Relaxed structures from a DFT study of the ligand transfer F* + Al(CH3)3 → CH3* + AlF(CH3)2, which hands CH3 to a top Zn atom (originally bonded to 4 F and 1 O) on fluorinated wurtzite ZnO(10-10), with 11.9 F per nm²

They can include metastable forms and reference structures, such as a clean host or a free molecule. Learned potentials proposed many of the starting structures, and made any amorphous part.

A slab (AlC3F32H9O48Zn64), relaxed in r2SCAN+rVV10 with the first 72 atoms held:
157
Lattice="12.232 0 0 -5.4269 10.9622 0 0 0 30" pbc="T T F"
F 7.604 2.604 6
F 3.189 5.344 6
F -1.225 8.085 6
F 6.592 10.825 6
F 5.708 0.108 6.566
F 1.293 2.848 6.566
F 9.11 5.589 6.566
F 4.696 8.329 6.566
Zn 0.763 1.065 7.164
Zn 8.58 3.806 7.164
Zn 4.166 6.546 7.164
Zn -0.249 9.287 7.164
Zn 6.806 1.475 7.353
Zn 2.391 4.216 7.353
Zn -2.023 6.957 7.353
Zn 5.794 9.697 7.353
O 2.419 0.333 7.753
O 10.237 3.073 7.753
O 5.822 5.814 7.753
O 1.407 8.554 7.753
F 8.484 0.379 7.923
F 4.069 3.119 7.923
F -0.345 5.86 7.923
F 7.472 8.6 7.923
O 11.643 0.29 8.563
Zn 10.093 1.431 8.645
O 7.228 3.031 8.563
Zn 5.678 4.171 8.645
O 2.813 5.771 8.563
Zn 1.264 6.912 8.645
O -1.601 8.512 8.563
Zn -3.151 9.652 8.645
Zn 3.641 1.34 8.679
Zn -0.774 4.081 8.679
Zn 7.043 6.822 8.679
Zn 2.629 9.562 8.679
F 5.519 0.695 8.988
F 1.105 3.436 8.988
F 8.922 6.176 8.988
F 4.507 8.917 8.988
Zn 12.2 0.006 10.413
Zn 7.785 2.747 10.413
Zn 3.371 5.487 10.413
Zn -1.044 8.228 10.413
O 9.46 1.704 10.505
O 5.045 4.444 10.505
O 0.63 7.185 10.505
O -3.784 9.925 10.505
O 3.331 1.725 10.573
O -1.083 4.466 10.573
O 6.734 7.206 10.573
O 2.319 9.947 10.573
Zn 6.114 0.017 10.766
Zn 1.699 2.757 10.766
Zn -2.716 5.498 10.766
Zn 5.102 8.238 10.766
Zn 9.171 0.023 11.44
Zn 10.832 2.724 11.447
Zn 4.756 2.763 11.44
Zn 0.342 5.504 11.44
Zn 6.417 5.465 11.447
Zn -4.073 8.244 11.44
Zn 2.002 8.205 11.447
Zn -2.412 10.946 11.447
O 0.27 1.677 11.48
O 6.446 1.766 11.519
O 8.087 4.417 11.48
O 2.031 4.507 11.519
O -2.384 7.247 11.519
O 3.673 7.158 11.48
O -0.742 9.898 11.48
O 5.433 9.988 11.519
O 2.495 0.293 13.345
O 8.657 0.384 13.313
Zn 0.799 1.3 13.336
O 10.294 3.025 13.341
O 4.268 3.132 13.326
Zn 8.603 4.051 13.345
O -0.149 5.872 13.314
Zn 4.219 6.811 13.339
O 1.467 8.516 13.345
O 7.65 8.617 13.304
Zn -0.208 9.566 13.349
Zn 6.977 1.412 13.383
Zn 2.588 4.147 13.37
O 5.886 5.755 13.355
Zn -1.825 6.892 13.359
Zn 5.971 9.637 13.376
Zn -0.478 4.097 14.005
Zn 7.313 6.86 14.026
Zn 3.908 1.392 14.092
Zn 2.901 9.598 14.066
O 5.546 0.343 14.229
O 1.146 3.058 14.165
O 8.956 5.828 14.161
O 4.545 8.563 14.211
O 2.863 5.822 14.314
O -1.574 8.561 14.313
O 11.684 0.328 14.353
Zn 9.998 1.358 14.427
O 7.264 3.07 14.352
Zn 1.19 6.848 14.419
Zn -3.254 9.596 14.419
Zn 5.583 4.095 14.489
F -1.08 4.784 15.781
F 6.751 7.529 15.824
F 3.305 2.035 15.87
F 2.277 10.183 15.864
Zn 9.263 5.445 16.029
Zn 5.828 0.017 16.141
Zn 1.442 2.668 16.062
Zn 4.876 8.178 16.103
Zn -0.959 8.297 16.149
Zn 0.094 0.057 16.214
Zn 7.867 2.756 16.222
Zn 3.519 5.525 16.156
O 9.431 1.612 16.273
O 0.608 7.166 16.291
O -3.781 9.872 16.281
O 5.068 4.412 16.359
F 1.759 4.548 16.606
F 6.259 1.757 16.883
F -2.528 7.199 16.855
F 5.291 9.942 16.905
O 3.608 7.201 17.007
O 0.218 1.729 17.057
O 8.179 4.408 17.056
O -0.723 9.881 17.098
Zn 0.155 5.549 17.326
Zn 9.038 0.08 17.494
Zn 1.974 8.011 17.516
Zn 8.033 8.298 17.465
Zn 10.779 2.442 17.642
Zn 6.523 5.128 17.654
Zn -2.394 10.597 17.678
Zn 4.526 2.977 17.788
F -0.864 4.224 18.238
F 3.623 1.345 18.318
F 6.943 6.933 18.251
F 2.509 9.691 18.303
H 3.57 4.882 18.491
F 9.861 1.217 18.828
H 2.281 3.582 18.773
F 1.179 6.529 18.806
F -3.361 9.374 18.83
F 5.95 3.753 18.867
C 3.035 4.241 19.202
H 4.073 7.391 19.816
H 3.703 3.738 19.902
Al 2.122 5.747 20.239
C 3.395 7.177 20.65
H -0.022 4.496 20.92
H 2.905 8.119 20.917
C 0.703 5.134 21.433
H 4.032 6.911 21.5
H 0.148 5.97 21.869
H 1.102 4.551 22.269

A slab (AlC3F32H9O48Zn64), relaxed in r2SCAN+rVV10 with the first 72 atoms held:
157
Lattice="12.232 0 0 -5.4269 10.9622 0 0 0 30" pbc="T T F"
F 7.604 2.604 6
F 3.189 5.344 6
F -1.225 8.085 6
F 6.592 10.825 6
F 5.708 0.108 6.566
F 1.293 2.848 6.566
F 9.11 5.589 6.566
F 4.696 8.329 6.566
Zn 0.763 1.065 7.164
Zn 8.58 3.806 7.164
Zn 4.166 6.546 7.164
Zn -0.249 9.287 7.164
Zn 6.806 1.475 7.353
Zn 2.391 4.216 7.353
Zn -2.023 6.957 7.353
Zn 5.794 9.697 7.353
O 2.419 0.333 7.753
O 10.237 3.073 7.753
O 5.822 5.814 7.753
O 1.407 8.554 7.753
F 8.484 0.379 7.923
F 4.069 3.119 7.923
F -0.345 5.86 7.923
F 7.472 8.6 7.923
O 11.643 0.29 8.563
Zn 10.093 1.431 8.645
O 7.228 3.031 8.563
Zn 5.678 4.171 8.645
O 2.813 5.771 8.563
Zn 1.264 6.912 8.645
O -1.601 8.512 8.563
Zn -3.151 9.652 8.645
Zn 3.641 1.34 8.679
Zn -0.774 4.081 8.679
Zn 7.043 6.822 8.679
Zn 2.629 9.562 8.679
F 5.519 0.695 8.988
F 1.105 3.436 8.988
F 8.922 6.176 8.988
F 4.507 8.917 8.988
Zn 12.2 0.006 10.413
Zn 7.785 2.747 10.413
Zn 3.371 5.487 10.413
Zn -1.044 8.228 10.413
O 9.46 1.704 10.505
O 5.045 4.444 10.505
O 0.63 7.185 10.505
O -3.784 9.925 10.505
O 3.331 1.725 10.573
O -1.083 4.466 10.573
O 6.734 7.206 10.573
O 2.319 9.947 10.573
Zn 6.114 0.017 10.766
Zn 1.699 2.757 10.766
Zn -2.716 5.498 10.766
Zn 5.102 8.238 10.766
Zn 9.171 0.023 11.44
Zn 10.832 2.724 11.447
Zn 4.756 2.763 11.44
Zn 0.342 5.504 11.44
Zn 6.417 5.465 11.447
Zn -4.073 8.244 11.44
Zn 2.002 8.205 11.447
Zn -2.412 10.946 11.447
O 0.27 1.677 11.48
O 6.446 1.766 11.519
O 8.087 4.417 11.48
O 2.031 4.507 11.519
O -2.384 7.247 11.519
O 3.673 7.158 11.48
O -0.742 9.898 11.48
O 5.433 9.988 11.519
O 2.495 0.294 13.346
O 8.657 0.384 13.313
Zn 0.798 1.3 13.337
O 10.294 3.025 13.342
O 4.268 3.133 13.325
Zn 8.603 4.051 13.345
O -0.15 5.871 13.315
Zn 4.219 6.811 13.339
O 1.467 8.516 13.345
O 7.651 8.617 13.304
Zn -0.208 9.566 13.349
Zn 6.977 1.411 13.383
Zn 2.587 4.147 13.37
O 5.887 5.756 13.354
Zn -1.826 6.891 13.359
Zn 5.971 9.636 13.376
Zn -0.479 4.096 14.007
Zn 7.314 6.86 14.027
Zn 3.908 1.393 14.093
Zn 2.9 9.598 14.065
O 5.545 0.343 14.229
O 1.147 3.057 14.164
O 8.956 5.828 14.162
O 4.545 8.563 14.209
O 2.863 5.822 14.313
O -1.574 8.56 14.313
O 11.683 0.327 14.352
Zn 9.997 1.358 14.428
O 7.263 3.071 14.351
Zn 1.19 6.848 14.42
Zn -3.254 9.596 14.419
Zn 5.583 4.096 14.488
F -1.082 4.781 15.783
F 6.751 7.531 15.824
F 3.307 2.042 15.87
F 2.277 10.184 15.862
Zn 9.262 5.444 16.03
Zn 5.829 0.015 16.141
Zn 1.443 2.669 16.063
Zn 4.875 8.18 16.101
Zn -0.959 8.295 16.148
Zn 0.094 0.057 16.213
Zn 7.865 2.757 16.221
Zn 3.518 5.526 16.156
O 9.428 1.613 16.273
O 0.607 7.164 16.291
O -3.782 9.872 16.282
O 5.067 4.413 16.359
F 1.757 4.55 16.605
F 6.254 1.759 16.881
F -2.53 7.199 16.853
F 5.289 9.943 16.904
O 3.605 7.203 17.003
O 0.213 1.731 17.051
O 8.175 4.408 17.057
O -0.722 9.879 17.097
Zn 0.154 5.55 17.328
Zn 9.038 0.081 17.495
Zn 1.973 8.01 17.52
Zn 8.032 8.296 17.464
Zn 10.777 2.445 17.642
Zn 6.519 5.129 17.656
Zn -2.394 10.593 17.679
Zn 4.526 2.972 17.782
F -0.866 4.224 18.241
F 3.62 1.342 18.316
F 6.939 6.932 18.252
F 2.506 9.694 18.302
H 3.56 4.871 18.487
F 9.861 1.219 18.828
H 2.269 3.575 18.774
F 1.171 6.535 18.809
F -3.355 9.365 18.83
F 5.942 3.753 18.867
C 3.023 4.236 19.202
H 4.044 7.42 19.765
H 3.692 3.732 19.901
Al 2.123 5.751 20.239
C 3.413 7.173 20.628
H 0.002 4.485 20.958
H 2.939 8.104 20.954
C 0.712 5.157 21.449
H 4.099 6.88 21.43
H 0.138 5.997 21.85
H 1.118 4.614 22.307

A slab (AlC3F32H9O48Zn64), relaxed in r2SCAN+rVV10 with the first 72 atoms held:
157
Lattice="12.232 0 0 -5.4269 10.9622 0 0 0 30" pbc="T T F"
F 7.604 2.604 6
F 3.189 5.344 6
F -1.225 8.085 6
F 6.592 10.825 6
F 5.708 0.108 6.566
F 1.293 2.848 6.566
F 9.11 5.589 6.566
F 4.696 8.329 6.566
Zn 0.763 1.065 7.164
Zn 8.58 3.806 7.164
Zn 4.166 6.546 7.164
Zn -0.249 9.287 7.164
Zn 6.806 1.475 7.353
Zn 2.391 4.216 7.353
Zn -2.023 6.957 7.353
Zn 5.794 9.697 7.353
O 2.419 0.333 7.753
O 10.237 3.073 7.753
O 5.822 5.814 7.753
O 1.407 8.554 7.753
F 8.484 0.379 7.923
F 4.069 3.119 7.923
F -0.345 5.86 7.923
F 7.472 8.6 7.923
O 11.643 0.29 8.563
Zn 10.093 1.431 8.645
O 7.228 3.031 8.563
Zn 5.678 4.171 8.645
O 2.813 5.771 8.563
Zn 1.264 6.912 8.645
O -1.601 8.512 8.563
Zn -3.151 9.652 8.645
Zn 3.641 1.34 8.679
Zn -0.774 4.081 8.679
Zn 7.043 6.822 8.679
Zn 2.629 9.562 8.679
F 5.519 0.695 8.988
F 1.105 3.436 8.988
F 8.922 6.176 8.988
F 4.507 8.917 8.988
Zn 12.2 0.006 10.413
Zn 7.785 2.747 10.413
Zn 3.371 5.487 10.413
Zn -1.044 8.228 10.413
O 9.46 1.704 10.505
O 5.045 4.444 10.505
O 0.63 7.185 10.505
O -3.784 9.925 10.505
O 3.331 1.725 10.573
O -1.083 4.466 10.573
O 6.734 7.206 10.573
O 2.319 9.947 10.573
Zn 6.114 0.017 10.766
Zn 1.699 2.757 10.766
Zn -2.716 5.498 10.766
Zn 5.102 8.238 10.766
Zn 9.171 0.023 11.44
Zn 10.832 2.724 11.447
Zn 4.756 2.763 11.44
Zn 0.342 5.504 11.44
Zn 6.417 5.465 11.447
Zn -4.073 8.244 11.44
Zn 2.002 8.205 11.447
Zn -2.412 10.946 11.447
O 0.27 1.677 11.48
O 6.446 1.766 11.519
O 8.087 4.417 11.48
O 2.031 4.507 11.519
O -2.384 7.247 11.519
O 3.673 7.158 11.48
O -0.742 9.898 11.48
O 5.433 9.988 11.519
O 8.656 0.394 13.309
Zn 0.795 1.304 13.338
O 10.307 3.029 13.346
O 4.262 3.116 13.341
Zn 8.609 4.043 13.346
O 5.891 5.758 13.347
O -0.146 5.856 13.308
Zn 4.232 6.822 13.335
O 1.468 8.528 13.339
O 7.633 8.604 13.303
O 2.493 0.296 13.354
Zn 6.969 1.412 13.384
Zn 2.593 4.15 13.365
Zn -1.816 6.879 13.351
Zn -0.208 9.579 13.352
Zn 5.961 9.634 13.378
Zn -0.462 4.09 14.032
Zn 7.328 6.843 14.033
Zn 3.889 1.395 14.142
Zn 2.89 9.613 14.074
O 5.536 0.354 14.238
O 1.172 3.05 14.182
O 8.971 5.817 14.16
O 4.532 8.57 14.222
O 11.671 0.332 14.341
O 2.88 5.824 14.3
O -1.576 8.556 14.292
Zn 9.986 1.369 14.434
O 7.261 3.07 14.355
Zn 1.203 6.842 14.392
Zn -3.253 9.578 14.39
Zn 5.585 4.103 14.474
F -1.04 4.769 15.812
F 6.711 7.467 15.83
F 2.293 10.291 15.85
F 3.324 1.941 16.002
Zn 9.323 5.427 16.027
Zn 1.465 2.683 16.081
Zn -0.898 8.234 16.099
Zn 4.836 8.182 16.113
Zn 5.836 0.049 16.155
Zn 0.083 0.057 16.194
Zn 7.845 2.768 16.234
Zn 3.499 5.574 16.155
O 0.648 7.127 16.236
O -3.828 9.822 16.249
O 9.426 1.644 16.282
O 5.063 4.463 16.329
F 1.796 4.542 16.637
F -2.539 7.213 16.819
F 6.172 1.823 16.904
F 5.292 9.944 16.891
O 0.224 1.721 17.035
O 8.167 4.438 17.026
O -0.7 9.837 17.036
O 3.616 7.205 17.073
Zn 0.209 5.58 17.433
Zn 7.98 8.242 17.424
Zn 9.045 0.087 17.485
Zn 10.794 2.445 17.642
Zn 6.526 5.192 17.607
Zn 1.949 7.95 17.627
Zn -2.417 10.381 17.578
Zn 4.518 3.135 17.778
F -0.837 4.199 18.26
F 6.873 6.963 18.291
F 2.518 9.697 18.279
F 3.722 0.991 18.524
F 9.899 1.196 18.824
H 3.3 4.839 18.763
F 1.036 6.685 18.793
F -3.391 9.272 18.817
H 1.975 3.721 18.946
F 5.972 3.868 18.873
C 3.052 3.822 19.092
H 0.772 1.376 19.465
Al 3.227 1.855 20.014
H 3.246 3.963 20.171
C 1.385 1.359 20.373
H 1.322 0.347 20.782
H 5.606 2.285 20.884
H 0.904 2.023 21.097
C 4.704 1.802 21.268
H 4.965 0.769 21.517
H 4.451 2.295 22.211

A slab (CF31H3O48Zn64), relaxed in r2SCAN+rVV10 with the first 72 atoms held:
147
Lattice="12.232 0 0 -5.4269 10.9622 0 0 0 30" pbc="T T F"
F 7.604 2.604 6
F 3.189 5.344 6
F -1.225 8.085 6
F 6.592 10.825 6
F 5.708 0.108 6.566
F 1.293 2.848 6.566
F 9.11 5.589 6.566
F 4.696 8.329 6.566
Zn 0.763 1.065 7.164
Zn 8.58 3.806 7.164
Zn 4.166 6.546 7.164
Zn -0.249 9.287 7.164
Zn 6.806 1.475 7.353
Zn 2.391 4.216 7.353
Zn -2.023 6.957 7.353
Zn 5.794 9.697 7.353
O 2.419 0.333 7.753
O 10.237 3.073 7.753
O 5.822 5.814 7.753
O 1.407 8.554 7.753
F 8.484 0.379 7.923
F 4.069 3.119 7.923
F -0.345 5.86 7.923
F 7.472 8.6 7.923
O 11.643 0.29 8.563
Zn 10.093 1.431 8.645
O 7.228 3.031 8.563
Zn 5.678 4.171 8.645
O 2.813 5.771 8.563
Zn 1.264 6.912 8.645
O -1.601 8.512 8.563
Zn -3.151 9.652 8.645
Zn 3.641 1.34 8.679
Zn -0.774 4.081 8.679
Zn 7.043 6.822 8.679
Zn 2.629 9.562 8.679
F 5.519 0.695 8.988
F 1.105 3.436 8.988
F 8.922 6.176 8.988
F 4.507 8.917 8.988
Zn 12.2 0.006 10.413
Zn 7.785 2.747 10.413
Zn 3.371 5.487 10.413
Zn -1.044 8.228 10.413
O 9.46 1.704 10.505
O 5.045 4.444 10.505
O 0.63 7.185 10.505
O -3.784 9.925 10.505
O 3.331 1.725 10.573
O -1.083 4.466 10.573
O 6.734 7.206 10.573
O 2.319 9.947 10.573
Zn 6.114 0.017 10.766
Zn 1.699 2.757 10.766
Zn -2.716 5.498 10.766
Zn 5.102 8.238 10.766
Zn 9.171 0.023 11.44
Zn 10.832 2.724 11.447
Zn 4.756 2.763 11.44
Zn 0.342 5.504 11.44
Zn 6.417 5.465 11.447
Zn -4.073 8.244 11.44
Zn 2.002 8.205 11.447
Zn -2.412 10.946 11.447
O 0.27 1.677 11.48
O 6.446 1.766 11.519
O 8.087 4.417 11.48
O 2.031 4.507 11.519
O -2.384 7.247 11.519
O 3.673 7.158 11.48
O -0.742 9.898 11.48
O 5.433 9.988 11.519
O 2.489 0.304 13.343
O 8.633 0.357 13.305
O 10.279 3.01 13.313
O 4.249 3.14 13.305
Zn 8.616 4.062 13.343
O 5.894 5.793 13.34
Zn 4.204 6.82 13.349
O 1.456 8.483 13.341
O 7.676 8.62 13.309
Zn -0.207 9.546 13.347
Zn 0.811 1.35 13.353
Zn 6.98 1.414 13.375
Zn 2.571 4.166 13.378
O -0.178 5.833 13.35
Zn -1.831 6.899 13.373
Zn 6.001 9.646 13.365
Zn 7.336 6.865 14.037
Zn 3.917 1.391 14.057
Zn -0.534 4.084 14.088
Zn 2.89 9.568 14.055
O 5.55 0.341 14.213
O 1.141 3.102 14.217
O 8.969 5.816 14.212
O 4.562 8.581 14.186
O 11.688 0.347 14.331
O 7.246 3.089 14.323
O 2.863 5.825 14.344
O -1.555 8.555 14.347
Zn 9.988 1.342 14.369
Zn 5.571 4.13 14.416
Zn -3.227 9.601 14.429
Zn 1.169 6.826 14.457
F 3.33 2.081 15.831
F 6.778 7.56 15.822
F -1.369 4.232 15.896
F 2.234 10.066 15.861
Zn 1.469 2.829 16.134
Zn 9.234 5.433 16.096
Zn 4.915 8.255 16.077
Zn 0.423 10.92 16.103
Zn 0.127 0.122 16.184
O 9.356 1.6 16.191
Zn 7.846 2.807 16.178
Zn 3.514 5.599 16.21
Zn -0.911 8.27 16.203
O 5.055 4.428 16.27
O 0.638 7.132 16.313
O -3.785 9.909 16.275
F -2.555 7.209 16.843
F 6.25 1.739 16.869
F 5.322 10.016 16.896
O 0.211 1.802 17.008
F 2 4.516 16.958
O 3.684 7.28 17.018
O 8.068 4.422 17.108
O -0.773 9.923 17.077
Zn 10.736 2.518 17.401
Zn 9.084 0.162 17.507
Zn 4.584 2.863 17.458
Zn 8.029 8.329 17.459
Zn 2.074 8.105 17.585
Zn 6.401 5.164 17.671
Zn -2.421 10.657 17.671
Zn 0.249 5.825 17.758
F 6.948 6.947 18.249
F 3.495 1.487 18.259
H -1.854 4.359 18.336
F 2.579 9.839 18.339
C -0.826 4.511 18.715
F 9.88 1.408 18.756
H -0.244 3.58 18.795
F 5.412 3.957 18.823
F -3.385 9.428 18.823
F 1.197 7.08 18.923
H -0.985 4.823 19.75
